Relaxed structures from a DFT study of an O vacancy holding one H in amorphous InGaZnO4 of low density (5.53 g/cm³)

They can include metastable forms and reference structures, such as a clean host or a free molecule. Learned potentials proposed many of the starting structures, and made any amorphous part.

A periodic cell (Ga24HIn24O95Zn24, charge -1), relaxed in HSE06:
168
Lattice="13.157 0 0 0 13.157 0 0 0 13.157" pbc="T T T"
O 8.147 7.678 0.04
O 0.38 9.616 0.097
O 8.784 4.808 0.214
O 10.614 9.848 0.219
Zn 3.632 12.913 0.264
In 5.006 8.459 0.416
Zn 0.411 13.12 0.389
O 3.357 1.639 0.617
Zn 4.996 2.819 0.615
O 6.448 1.577 0.73
O 2.701 4.942 0.664
Ga 9.495 13.147 0.676
In 7.882 3.044 0.85
In 2.334 10.25 0.803
In 6.314 11.498 0.846
In 7.098 6.134 0.945
O 10.877 6.811 0.886
Zn 9.555 8.443 1.093
Ga 12.153 10.223 1.204
O 3.286 8.52 1.498
O 4.094 11.483 1.47
O 5.963 4.378 1.583
O 0.667 6.31 1.59
O 12.485 11.985 1.564
Ga 0.018 2.562 1.772
O 11.491 3.17 1.871
In 10.176 5.027 1.884
O 5.962 7.684 2.203
O 0.92 0.985 2.264
O 9.87 0.314 2.371
Zn 2.664 1.978 2.414
Ga 1.991 5.33 2.4
Zn 12.294 7.191 2.36
O 1.4 3.543 2.648
O 8.335 6.165 2.649
O 11.934 9.1 2.69
O 1.463 10.682 2.661
O 6.853 11.132 2.705
O 8.835 3.488 2.762
O 9.136 8.915 2.944
Zn 10.265 2.114 2.974
O 4.283 2.83 3.173
Ga 4.971 4.559 3.151
O 3.605 5.805 3.191
In 4.084 7.994 3.349
O 11.482 5.679 3.391
Zn 3.758 11.855 3.386
In 0.385 12.388 3.363
In 7.498 7.972 3.704
O 5.044 0.104 3.917
Ga 10.58 9.389 3.972
Ga 6.638 12.254 4.076
O 2.083 7.977 4.156
Ga 1.854 9.816 4.242
Zn 9.983 12.699 4.165
In 8.13 4.948 4.314
O 3.711 10.071 4.264
O 2.232 12.664 4.406
Ga 4.681 1.747 4.648
O 8.071 0.016 4.729
O 5.979 4.973 4.652
O 1.101 5.278 4.722
Zn 1.567 3.315 4.791
Ga 12.353 4.873 4.784
O 12.161 13.059 4.777
O 10.277 1.664 4.862
O 5.642 8.157 4.852
O 10.194 10.938 4.864
O 12.809 3.04 5.034
O 8.331 6.819 5.303
O 0.574 10.431 5.346
O 2.928 2.061 5.387
Ga 1.846 6.803 5.54
O 11.055 8.48 5.505
O 6.337 11.226 5.558
In 8.393 1.762 5.73
Zn 5.04 9.892 5.682
Ga 11.936 1.556 5.788
O 6.036 2.164 5.756
Zn 5.377 6.523 5.799
Ga 2.233 0.418 5.969
O 8.302 3.787 5.977
O 11.568 5.522 6.268
O 3.478 6.445 6.326
Zn 12.842 11.939 6.279
Zn 12.739 9.083 6.359
In 10 7.039 6.607
O 0.663 7.543 6.705
Zn 10.088 10.326 6.724
O 0.584 0.501 6.796
In 6.41 3.867 6.84
Zn 7.148 12.269 6.874
O 11.931 10.696 7.446
O 11.28 1.696 7.507
O 8.161 0.806 7.556
O 5.855 5.75 7.591
O 4.45 10.233 7.559
O 3.036 13.113 7.591
In 12.905 6.006 7.84
O 8.512 11.223 7.824
O 9.492 8.825 7.9
O 6.8 8.372 7.952
O 8.883 5.928 8.084
Ga 4.291 11.948 8.247
In 3.575 6.035 8.342
O 5.884 12.834 8.3
Ga 7.261 6.636 8.522
O 11.303 7.086 8.486
Zn 9.284 12.82 8.648
O 6.585 2.998 8.681
O 1.563 5.654 8.654
Ga 5.235 9.045 8.702
Ga 8.054 9.692 8.733
O 0.691 2.632 8.831
Ga 11.99 2.759 8.773
In 1.415 0.717 8.869
Ga 6.854 1.165 8.945
O 11.737 4.56 9.018
Zn 12.212 11.324 9.247
O 3.801 4.283 9.382
Ga 10.258 5.651 9.368
O 3.995 7.861 9.365
Zn 1.807 4.008 9.596
Zn 10.599 8.511 9.592
O 0.641 12.224 9.76
O 10.581 12.289 9.914
O 6.317 9.826 9.979
O 3.764 11.66 10.032
O 8.233 0.676 10.252
O 7.171 6.64 10.35
In 5.407 3.464 10.382
O 5.667 1.37 10.511
O 11.523 2.264 10.535
O 8.931 9.611 10.483
O 2.565 1.352 10.633
O 1.493 9.321 10.577
O 11.793 9.79 10.594
Zn 4.139 0.286 10.746
Zn 1.93 11.309 10.833
O 10.188 6.908 10.876
Ga 2.984 8.296 10.876
In 10.174 0.912 11.124
In 8.508 4.659 11.111
Zn 5.142 10.742 11.307
In 7.476 8.41 11.436
O 1.064 4.178 11.514
Ga 13.141 8.991 11.566
In 10.209 10.891 11.613
O 2.81 6.655 11.692
Zn 12.478 3.294 11.794
O 6.936 3.547 11.807
O 12.876 7.178 11.836
In 7.049 0.77 12.045
O 4.179 3.712 12.123
O 3.743 9.473 12.079
In 2.27 2.611 12.257
Ga 11.211 6.456 12.278
O 5.282 12.505 12.309
H 11.657 4.803 12.373
Ga 3.994 5.495 12.616
O 10.783 12.676 12.573
In 1.126 5.951 12.723
O 6.34 9.787 12.747
O 5.434 6.561 12.801
O 1.929 12.063 12.755
O 9.086 1.627 12.89
O 0.301 2.05 13.099
O 8.053 12.252 13.055

A periodic cell (Ga24HIn24O95Zn24, charge +1), relaxed in r2SCAN:
168
Lattice="13.157 0 0 0 13.157 0 0 0 13.157" pbc="T T T"
O 10.507 9.711 0.041
O 9.33 4.346 0.097
O 7.914 12.247 0.201
Zn 3.598 12.929 0.317
Zn 0.389 -0.001 0.406
In 4.784 8.473 0.414
O 2.624 4.801 0.563
O 3.28 1.643 0.68
O 6.36 1.636 0.706
Zn 4.892 2.831 0.666
Ga 9.482 13.106 0.733
O 10.911 6.626 0.774
In 2.187 10.238 0.754
Zn 9.601 8.148 0.886
In 7.812 3.034 0.965
Ga 12.024 10.199 1.022
In 6.237 11.407 1.075
In 6.806 6.278 1.209
O 0.698 6.326 1.511
O 4.111 11.496 1.533
O 12.424 11.937 1.475
O 3.134 8.538 1.573
O 5.934 4.373 1.68
Ga 0.004 2.56 1.792
O 11.478 3.114 2.016
In 10.301 4.926 1.977
O 0.844 0.955 2.301
Ga 1.983 5.279 2.268
Zn 12.319 7.165 2.26
O 5.87 7.826 2.264
O 10.003 0.281 2.39
O 8.449 5.991 2.39
Zn 2.589 1.925 2.504
O 11.898 9.064 2.511
O 1.446 10.72 2.635
O 1.36 3.551 2.734
O 9.07 8.805 2.681
O 8.782 3.399 2.824
O 6.71 10.776 2.999
Zn 10.238 2.066 3.079
O 3.542 5.784 3.142
O 4.269 2.743 3.187
Ga 4.87 4.496 3.236
O 11.565 5.703 3.437
In 3.973 8.001 3.42
Zn 3.623 11.859 3.405
In 0.232 12.333 3.351
In 7.282 8.692 3.694
Ga 10.504 9.31 3.723
O 5.008 13.136 4.068
In 8.014 5.07 4.203
O 1.963 7.952 4.156
Ga 1.772 9.804 4.197
Zn 9.95 12.684 4.171
O 3.606 10.102 4.348
Ga 6.601 12.132 4.256
O 2.112 12.659 4.4
O 8.024 0.044 4.581
O 9.99 10.826 4.63
Ga 4.654 1.685 4.695
O 5.903 5.01 4.677
Zn 1.506 3.303 4.906
Ga 12.313 4.851 4.875
O 5.547 8.327 4.893
O 12.024 12.944 4.851
O 10.221 1.634 4.973
O 1.038 5.213 5.035
O 8.133 7.019 5.115
O 12.73 3.004 5.194
O 11.05 8.396 5.232
O 0.407 10.427 5.207
O 2.892 2.038 5.394
In 8.246 1.81 5.63
Ga 1.866 6.794 5.59
O 6.013 2.198 5.771
Zn 5.496 6.643 5.763
Zn 4.899 10.006 5.787
O 6.454 11.108 5.763
Ga 11.883 1.459 5.878
O 8.269 3.892 5.886
Ga 2.176 0.405 5.962
Zn 12.696 8.936 6.059
O 11.462 5.638 6.284
O 3.559 6.549 6.276
In 9.863 7.04 6.307
Zn 12.873 11.864 6.327
Zn 10.086 10.438 6.477
O 0.677 7.597 6.729
O 0.513 0.453 6.798
In 6.42 3.925 6.868
Zn 7.195 12.242 7.078
O 8.155 0.857 7.519
O 11.895 10.578 7.478
O 5.948 5.882 7.562
O 9.669 8.813 7.617
O 3.037 13.153 7.567
O 11.208 1.443 7.673
O 4.417 10.31 7.657
In 12.98 5.958 7.768
O 8.781 11.317 7.766
O 8.959 6.06 8.075
O 6.915 8.573 8.06
Zn 9.716 0.034 8.308
In 3.647 6.069 8.296
Ga 4.281 12.035 8.329
O 5.912 12.865 8.418
O 1.65 5.558 8.514
Ga 7.319 6.772 8.482
Ga 8.359 9.719 8.587
O 0.67 2.643 8.72
O 6.695 3.053 8.714
Zn 11.29 8.99 8.75
Ga 11.979 2.684 8.84
O 11.668 4.491 8.794
O 11.624 7.16 8.768
Ga 5.255 9.139 8.781
In 1.477 0.769 8.883
Ga 6.939 1.199 9.024
Ga 10.447 5.808 9.172
Zn 12.239 11.546 9.209
O 3.919 4.331 9.361
O 4.02 7.881 9.361
Zn 1.909 3.943 9.526
O 0.664 12.305 9.784
O 10.6 12.396 9.817
O 3.672 11.812 10.086
O 6.039 9.858 10.242
O 8.23 0.7 10.336
O 7.125 6.83 10.301
In 5.532 3.559 10.425
O 8.831 9.637 10.392
O 11.825 9.869 10.421
O 1.448 9.324 10.501
O 2.595 1.476 10.596
O 5.731 1.467 10.607
O 11.5 2.354 10.623
Zn 4.16 0.422 10.807
Ga 2.937 8.313 10.824
Zn 1.874 11.305 10.86
O 10.061 5.945 10.957
In 10.164 0.925 11.145
O 1.126 4.146 11.354
In 7.306 8.656 11.447
Ga 13.055 8.909 11.435
In 10.206 10.84 11.436
Zn 4.932 10.862 11.413
In 8.171 5.566 11.628
O 2.773 6.689 11.693
O 12.752 7.115 11.675
Zn 12.42 3.52 11.898
O 6.999 3.966 11.912
In 7.039 0.656 12.127
O 4.229 3.692 12.117
O 3.597 9.522 12.115
In 2.236 2.646 12.29
Ga 11.422 5.85 12.269
O 5.231 12.527 12.379
O 10.636 12.57 12.532
Ga 3.923 5.461 12.551
In 1.032 5.899 12.6
H 9.782 3.605 12.813
O 1.903 12.086 12.779
O 5.322 6.573 12.87
O 8.099 7.301 12.934
O 9.046 1.588 12.963
O 6.319 9.712 12.991
O 0.263 2.09 13.121
O 0.284 9.603 13.115

A periodic cell (Ga24HIn24O95Zn24, charge +1), relaxed in HSE06:
168
Lattice="13.157 0 0 0 13.157 0 0 0 13.157" pbc="T T T"
O 10.512 9.721 0.048
O 9.291 4.337 0.106
O 7.871 12.278 0.234
Zn 3.613 12.939 0.321
Zn 0.41 0.001 0.412
In 4.781 8.475 0.412
Zn 4.906 2.873 0.604
O 2.632 4.814 0.555
O 3.295 1.665 0.652
O 6.362 1.674 0.683
Ga 9.455 13.111 0.733
O 10.892 6.613 0.777
In 2.183 10.247 0.769
Zn 9.601 8.155 0.892
In 7.825 3.018 1.004
Ga 12.027 10.204 1.034
In 6.232 11.39 1.093
In 6.802 6.281 1.203
O 0.707 6.329 1.496
O 4.129 11.519 1.544
O 12.441 11.94 1.48
O 3.156 8.576 1.585
O 5.934 4.382 1.666
Ga 0.013 2.565 1.784
O 11.489 3.113 2.014
In 10.293 4.915 1.973
Zn 12.311 7.147 2.245
O 0.865 0.967 2.295
Ga 1.991 5.286 2.251
O 5.871 7.824 2.258
O 9.998 0.279 2.38
O 8.433 5.964 2.384
Zn 2.609 1.97 2.466
O 11.877 9.054 2.507
O 1.442 10.721 2.646
O 1.361 3.563 2.72
O 9.06 8.803 2.697
O 8.797 3.397 2.831
O 6.711 10.778 3.014
Zn 10.252 2.058 3.079
O 3.546 5.793 3.128
O 4.264 2.766 3.212
Ga 4.875 4.507 3.221
In 0.257 12.356 3.342
O 11.559 5.685 3.429
In 3.979 8.009 3.416
Zn 3.641 11.867 3.423
In 7.272 8.682 3.681
Ga 10.498 9.312 3.73
O 5.013 0.002 4.073
In 8.013 5.077 4.204
O 1.994 7.961 4.178
Ga 1.793 9.814 4.205
Zn 9.938 12.683 4.159
O 3.622 10.103 4.346
Ga 6.596 12.145 4.262
O 2.113 12.643 4.416
O 8.014 0.061 4.566
O 5.914 5.024 4.65
O 10.011 10.832 4.636
Ga 4.652 1.703 4.707
O 12.059 12.951 4.84
Zn 1.5 3.304 4.911
Ga 12.312 4.854 4.874
O 5.553 8.313 4.884
O 10.218 1.607 4.974
O 1.034 5.213 5.033
O 8.163 7.015 5.101
O 12.72 3.007 5.199
O 11.038 8.413 5.249
O 0.441 10.405 5.236
O 2.887 2.03 5.401
In 8.248 1.801 5.637
Ga 1.869 6.785 5.592
O 6.013 2.219 5.774
Zn 5.478 6.624 5.76
Zn 4.912 9.996 5.79
O 6.431 11.142 5.77
Ga 11.883 1.453 5.871
O 8.266 3.878 5.864
Ga 2.18 0.4 5.969
Zn 12.709 8.921 6.052
O 11.466 5.657 6.276
O 3.554 6.535 6.292
In 9.864 7.042 6.307
Zn 12.89 11.853 6.314
Zn 10.103 10.419 6.484
O 0.676 7.575 6.728
O 0.526 0.44 6.809
In 6.446 3.923 6.875
Zn 7.193 12.234 7.104
O 8.154 0.853 7.523
O 11.902 10.581 7.491
O 5.974 5.873 7.553
O 9.68 8.8 7.638
O 3.039 13.144 7.572
O 11.212 1.433 7.663
O 4.429 10.299 7.665
In 12.97 5.955 7.769
O 8.784 11.302 7.763
O 8.968 6.067 8.074
O 6.921 8.579 8.076
Zn 9.724 0.027 8.301
In 3.622 6.067 8.3
Ga 4.282 12.024 8.326
O 5.905 12.866 8.435
O 1.637 5.532 8.483
Ga 7.327 6.776 8.478
Ga 8.374 9.713 8.596
O 0.654 2.612 8.743
O 6.692 3.044 8.704
Ga 11.966 2.671 8.841
O 11.652 4.474 8.767
O 11.637 7.143 8.796
Zn 11.315 8.977 8.753
Ga 5.254 9.126 8.793
In 1.478 0.754 8.881
Ga 6.939 1.199 9.031
Ga 10.448 5.794 9.172
Zn 12.234 11.545 9.225
O 3.921 4.333 9.334
O 4.004 7.875 9.354
Zn 1.901 3.93 9.51
O 0.662 12.308 9.791
O 10.592 12.396 9.827
O 3.672 11.805 10.079
O 7.149 6.858 10.295
O 6.014 9.832 10.265
O 8.216 0.701 10.353
In 5.527 3.567 10.397
O 8.811 9.664 10.409
O 11.823 9.861 10.436
O 1.444 9.321 10.516
O 2.596 1.463 10.587
O 5.733 1.485 10.607
O 11.466 2.344 10.618
Zn 4.174 0.421 10.782
Ga 2.933 8.313 10.826
Zn 1.876 11.308 10.859
O 10.059 5.912 10.957
In 10.143 0.916 11.149
O 1.133 4.136 11.352
In 10.213 10.831 11.439
Zn 4.919 10.864 11.42
In 7.301 8.665 11.453
Ga 13.057 8.909 11.454
In 8.164 5.582 11.618
O 2.757 6.688 11.684
O 12.75 7.121 11.707
Zn 12.421 3.494 11.891
O 6.971 4.013 11.858
In 7.022 0.663 12.13
O 4.212 3.715 12.078
O 3.594 9.51 12.121
In 2.24 2.637 12.264
Ga 11.418 5.851 12.274
O 5.223 12.539 12.363
Ga 3.915 5.474 12.535
O 10.587 12.56 12.527
In 1.027 5.882 12.591
H 9.741 3.607 12.812
O 1.919 12.078 12.793
O 5.306 6.583 12.882
O 8.086 7.304 12.93
O 9.037 1.591 12.967
O 6.315 9.71 13.005
O 0.281 2.087 13.12
O 0.287 9.617 13.125

A periodic cell (Ga24HIn24O95Zn24, charge +1), relaxed in r2SCAN:
168
Lattice="13.157 0 0 0 13.157 0 0 0 13.157" pbc="T T T"
O 10.562 9.774 0.032
O 7.921 12.343 0.219
Zn 3.57 12.929 0.333
O 8.683 4.948 0.407
In 4.861 8.426 0.396
Zn 0.399 13.111 0.379
O 2.635 4.78 0.544
O 6.457 1.693 0.647
O 3.311 1.654 0.685
Zn 4.934 2.838 0.707
In 7.92 3.09 0.698
O 10.876 6.71 0.79
Zn 9.572 8.289 0.823
In 2.244 10.209 0.751
Ga 9.512 13.154 0.756
H 10.996 2.548 1.018
Ga 12.077 10.199 1.041
In 6.242 11.422 1.098
In 6.91 6.189 1.164
O 0.716 6.329 1.465
O 3.18 8.493 1.532
O 4.084 11.487 1.53
O 12.426 11.95 1.491
O 5.866 4.39 1.682
Ga 0.067 2.506 1.758
O 11.414 2.953 1.812
In 10.014 5.212 2.043
Ga 1.984 5.277 2.237
Zn 12.34 7.157 2.216
O 5.879 7.758 2.208
O 0.89 0.928 2.311
O 9.994 0.337 2.431
Zn 2.614 1.913 2.518
O 11.946 9.053 2.519
O 1.44 10.678 2.618
O 1.319 3.551 2.698
O 9.123 8.869 2.676
O 8.804 3.567 2.816
O 8.248 6.293 2.763
O 6.726 10.788 2.973
Zn 10.042 2.12 3.153
O 4.266 2.731 3.195
Ga 4.857 4.498 3.241
O 3.505 5.76 3.171
O 11.608 5.58 3.318
In 4.005 7.984 3.384
Zn 3.665 11.825 3.415
In 0.261 12.305 3.361
In 7.405 8.319 3.671
Ga 10.557 9.312 3.736
O 5.037 13.122 4.034
O 1.977 7.928 4.131
Ga 1.786 9.778 4.185
Ga 6.634 12.099 4.243
Zn 9.97 12.676 4.178
O 3.628 10.055 4.331
In 7.963 5.022 4.372
O 2.139 12.604 4.41
O 8.054 0.008 4.65
Ga 4.658 1.65 4.683
O 5.84 4.954 4.748
O 10.115 10.837 4.652
Ga 12.316 4.821 4.832
O 5.591 8.252 4.848
O 12.038 12.962 4.842
Zn 1.514 3.278 4.911
O 10.195 1.674 5.008
O 1.035 5.179 5.036
O 12.728 2.965 5.101
O 11.064 8.341 5.225
O 0.412 10.413 5.187
O 8.127 6.955 5.34
O 2.886 2.003 5.374
Ga 1.865 6.775 5.562
In 8.224 1.764 5.726
Zn 4.959 9.947 5.746
O 5.993 2.137 5.793
Zn 5.449 6.626 5.808
O 6.439 11.122 5.772
Ga 11.882 1.456 5.851
Ga 2.197 0.364 5.965
O 8.218 3.828 6.004
Zn 12.701 8.931 6.058
O 11.471 5.575 6.25
O 3.53 6.523 6.302
Zn 12.877 11.851 6.315
In 9.922 7.028 6.411
Zn 10.107 10.435 6.49
O 0.669 7.566 6.701
O 0.538 0.419 6.8
In 6.309 3.884 6.888
Zn 7.212 12.218 7.082
O 11.922 10.565 7.483
O 8.182 0.823 7.594
O 11.233 1.432 7.648
O 5.921 5.864 7.598
O 9.683 8.828 7.635
O 4.413 10.274 7.619
O 3.068 13.141 7.571
In 12.981 5.928 7.745
O 8.814 11.322 7.761
O 6.927 8.573 8.037
O 8.962 6.027 8.131
Zn 9.772 0.015 8.305
In 3.622 6.068 8.327
Ga 4.298 11.991 8.315
O 5.936 12.805 8.44
Ga 7.32 6.767 8.465
O 1.621 5.595 8.596
Ga 8.356 9.731 8.581
O 0.694 2.642 8.651
O 6.651 2.98 8.685
O 11.567 7.136 8.667
Ga 12.006 2.672 8.814
O 11.682 4.479 8.806
Zn 11.285 8.978 8.787
Ga 5.266 9.133 8.763
In 1.481 0.756 8.867
Ga 6.931 1.155 9.05
Ga 10.45 5.775 9.22
Zn 12.256 11.539 9.201
O 3.901 4.278 9.308
O 4.039 7.878 9.365
Zn 1.904 3.921 9.515
O 0.678 12.295 9.785
O 10.635 12.428 9.835
O 3.67 11.769 10.073
O 6.063 9.916 10.186
O 7.12 6.902 10.284
O 8.22 0.736 10.429
In 5.515 3.518 10.385
O 8.86 9.693 10.377
O 11.844 9.862 10.427
O 1.45 9.287 10.506
O 5.673 1.414 10.573
O 2.565 1.478 10.595
O 11.569 2.32 10.592
Zn 4.099 0.383 10.786
Ga 2.952 8.293 10.827
Zn 1.876 11.267 10.846
O 10.059 5.938 10.995
In 10.174 0.978 11.175
O 1.112 4.126 11.351
In 7.317 8.736 11.418
Zn 4.935 10.836 11.426
In 10.239 10.884 11.426
Ga 13.06 8.892 11.455
In 8.118 5.632 11.609
O 7.105 3.874 11.693
O 2.805 6.654 11.675
O 12.728 7.096 11.687
Zn 12.399 3.531 11.863
In 6.939 0.602 12.098
O 4.265 3.677 12.111
O 3.616 9.483 12.114
In 2.263 2.657 12.293
Ga 11.392 5.838 12.325
O 5.191 12.522 12.392
O 10.642 12.601 12.543
Ga 3.964 5.444 12.56
In 1.052 5.896 12.559
O 5.394 6.527 12.819
O 1.907 12.062 12.764
O 8.078 7.486 12.923
O 6.269 9.803 12.931
O 9.391 1.746 13.104
O 0.272 2.052 13.105
O 0.319 9.591 13.123

A periodic cell (Ga24HIn24O95Zn24, charge +1), relaxed in HSE06:
168
Lattice="13.157 0 0 0 13.157 0 0 0 13.157" pbc="T T T"
O 10.556 9.789 0.05
O 7.901 12.368 0.194
Zn 3.557 12.94 0.323
O 8.668 4.963 0.405
In 4.862 8.444 0.409
Zn 0.403 13.109 0.368
O 2.638 4.798 0.542
O 6.481 1.73 0.6
In 7.955 3.093 0.623
Ga 9.492 0 0.741
O 3.333 1.677 0.659
Zn 4.955 2.868 0.667
O 10.852 6.707 0.796
Zn 9.558 8.306 0.841
In 2.239 10.227 0.778
H 11.01 2.518 1.021
In 6.886 6.182 1.144
Ga 12.076 10.207 1.056
In 6.221 11.451 1.072
O 0.714 6.328 1.463
O 3.199 8.532 1.549
O 4.057 11.51 1.526
O 12.438 11.956 1.494
Ga 0.084 2.497 1.744
O 5.833 4.411 1.665
O 11.434 2.914 1.811
In 9.994 5.22 2.043
Ga 1.982 5.281 2.234
Zn 12.325 7.147 2.205
O 5.88 7.747 2.212
O 0.922 0.931 2.299
O 9.965 0.326 2.415
Zn 2.637 1.95 2.484
O 11.91 9.048 2.518
O 1.412 10.665 2.637
O 1.32 3.552 2.68
O 9.094 8.846 2.716
O 8.82 3.572 2.8
O 8.209 6.256 2.755
O 6.703 10.914 2.936
Zn 10.04 2.107 3.141
O 4.247 2.766 3.233
Ga 4.847 4.519 3.23
O 3.498 5.777 3.168
O 11.58 5.574 3.32
In 0.284 12.328 3.348
In 4.018 8 3.385
Zn 3.694 11.844 3.426
In 7.424 8.175 3.691
Ga 10.538 9.319 3.746
O 5.013 0.025 4.048
O 2.022 7.949 4.17
Ga 1.819 9.8 4.206
Ga 6.612 12.17 4.231
Zn 9.947 12.673 4.163
O 3.66 10.063 4.321
In 7.96 4.966 4.356
O 2.136 12.579 4.427
O 8.045 0.05 4.64
Ga 4.641 1.694 4.717
O 5.855 4.958 4.721
O 10.134 10.847 4.661
Ga 12.314 4.826 4.827
O 12.071 12.966 4.828
Zn 1.503 3.28 4.919
O 5.61 8.221 4.852
O 10.195 1.658 5
O 1.031 5.186 4.998
O 12.718 2.975 5.118
O 11.043 8.363 5.248
O 0.458 10.382 5.241
O 8.171 6.888 5.325
O 2.867 2 5.397
Ga 1.872 6.761 5.56
In 8.236 1.758 5.747
Zn 4.998 9.943 5.733
Ga 11.878 1.45 5.838
O 5.987 2.169 5.817
Zn 5.417 6.588 5.809
O 6.408 11.19 5.753
Ga 2.198 0.352 5.97
O 8.225 3.808 6
Zn 12.719 8.898 6.038
O 11.487 5.596 6.246
O 3.521 6.483 6.324
Zn 12.89 11.834 6.303
In 9.93 7.016 6.415
Zn 10.125 10.409 6.498
O 0.671 7.532 6.701
O 0.549 0.399 6.811
In 6.343 3.885 6.913
Zn 7.208 12.206 7.1
O 11.92 10.572 7.503
O 8.181 0.813 7.601
O 11.234 1.419 7.634
O 5.948 5.853 7.596
O 4.44 10.262 7.616
O 3.071 13.128 7.574
O 9.696 8.804 7.657
In 12.977 5.92 7.755
O 8.81 11.298 7.754
O 8.976 6.033 8.138
O 6.937 8.572 8.054
In 3.599 6.06 8.342
Ga 4.304 11.977 8.305
Zn 9.777 13.155 8.295
Ga 7.331 6.766 8.468
O 5.933 12.805 8.457
O 1.615 5.553 8.569
Ga 8.376 9.716 8.592
O 0.68 2.611 8.669
O 6.664 2.98 8.699
O 11.595 7.121 8.709
Ga 11.995 2.657 8.808
O 11.667 4.461 8.777
Zn 11.323 8.968 8.782
Ga 5.266 9.116 8.768
In 1.481 0.74 8.859
Ga 6.934 1.157 9.053
Ga 10.459 5.763 9.224
Zn 12.25 11.539 9.222
O 3.916 4.284 9.305
O 4.021 7.872 9.359
Zn 1.905 3.896 9.508
O 0.674 12.301 9.791
O 10.619 12.421 9.843
O 3.669 11.765 10.061
O 6.037 9.887 10.204
O 7.141 6.918 10.285
O 8.213 0.756 10.44
In 5.522 3.526 10.383
O 8.836 9.716 10.397
O 11.839 9.855 10.447
O 1.446 9.284 10.52
O 5.67 1.429 10.57
O 2.566 1.48 10.581
O 11.537 2.316 10.581
Zn 4.102 0.386 10.744
Ga 2.947 8.292 10.834
Zn 1.874 11.267 10.842
O 10.068 5.908 10.998
In 10.166 0.965 11.171
O 1.123 4.12 11.356
In 7.305 8.746 11.427
Zn 4.912 10.831 11.427
In 10.239 10.873 11.434
Ga 13.064 8.898 11.478
In 8.131 5.66 11.606
O 7.107 3.917 11.677
O 2.783 6.652 11.667
O 12.733 7.108 11.725
Zn 12.408 3.506 11.852
In 6.917 0.593 12.079
O 4.261 3.706 12.09
O 3.611 9.471 12.122
In 2.276 2.656 12.274
Ga 11.396 5.845 12.336
O 5.181 12.524 12.383
O 10.615 12.593 12.533
Ga 3.951 5.463 12.553
In 1.046 5.882 12.562
O 5.37 6.554 12.821
O 1.907 12.055 12.763
O 8.063 7.495 12.924
O 6.262 9.809 12.941
O 9.429 1.756 13.099
O 0.295 2.043 13.097
O 0.319 9.608 13.138
